Relaxed crystal structures

Ba2MgO3 (Cmc21), relaxed in r2SCAN:
{"group": "Cmc2_1", "cell": {"a": 12.207, "b": 6.174, "c": 5.969}, "sites": [["Ba", "8b", 0.15, 0.2495, 0], ["Mg", "4a", 0, 0.1993, 0.4836], ["O", "8b", 0.145, 0.3386, 0.45], ["O", "4a", 0, 0.027, 0.7541]]}

Ba4MgO5 (P4/nmm), relaxed in r2SCAN:
{"group": "P4/nmm", "origin": 2, "cell": {"a": 3.926, "c": 24.445}, "sites": [["O", "2a", 0.75, 0.25, 0], ["Mg", "2c", 0.25, 0.25, 0.025], ["O", "2c", 0.25, 0.25, 0.1079], ["Ba", "2c", 0.25, 0.25, 0.2168], ["O", "2c", 0.25, 0.25, 0.331], ["Ba", "2c", 0.25, 0.25, 0.4434], ["O", "2c", 0.25, 0.25, 0.5572], ["Ba", "2c", 0.25, 0.25, 0.6699], ["O", "2c", 0.25, 0.25, 0.7849], ["Ba", "2c", 0.25, 0.25, 0.8965]]}

Ba3MgO4 (Cmc21), relaxed in r2SCAN:
{"group": "Cmc2_1", "cell": {"a": 9.223, "b": 11.285, "c": 6.075}, "sites": [["Mg", "4a", 0, 0.1832, 0], ["Ba", "4a", 0, 0.396, 0.5196], ["Ba", "8b", 0.2804, 0.3806, 1.0056], ["O", "8b", 0.1979, 0.115, 0.0733], ["O", "4a", 0, 0.3575, 1.111], ["O", "4a", 0, 0.2009, 0.6803]]}

Ba3MgO4 (P21/m), relaxed in r2SCAN:
{"group": "P2_1/m", "cell": {"a": 9.745, "b": 3.811, "c": 8.575, "beta": 115.22}, "sites": [["Mg", "2e", 0.8895, 0.25, 0.0273], ["O", "2e", 0.1195, 0.25, 0.0772], ["O", "2e", 0.6345, 0.25, 0.9355], ["O", "2e", 0.9086, 0.25, 0.2836], ["O", "2e", 0.3388, 0.25, 0.5397], ["Ba", "2e", 0.8797, 0.25, 0.6125], ["Ba", "2e", 0.3119, 0.25, 0.8318], ["Ba", "2e", 0.4184, 0.25, 0.2889]]}

Ba4MgO5 (Cmc21), relaxed in r2SCAN:
{"group": "Cmc2_1", "cell": {"a": 23.06, "b": 5.982, "c": 5.82}, "sites": [["Mg", "4a", 0, 0.2044, 0.46], ["O", "4a", 0, 0.0258, 0.7302], ["O", "8b", 0.0794, 0.3302, 0.4362], ["Ba", "8b", 0.0812, 0.2469, -0.0296], ["Ba", "8b", 0.1926, 0.2415, 0.4725], ["O", "8b", 0.1943, 0.1954, -0.0695]]}
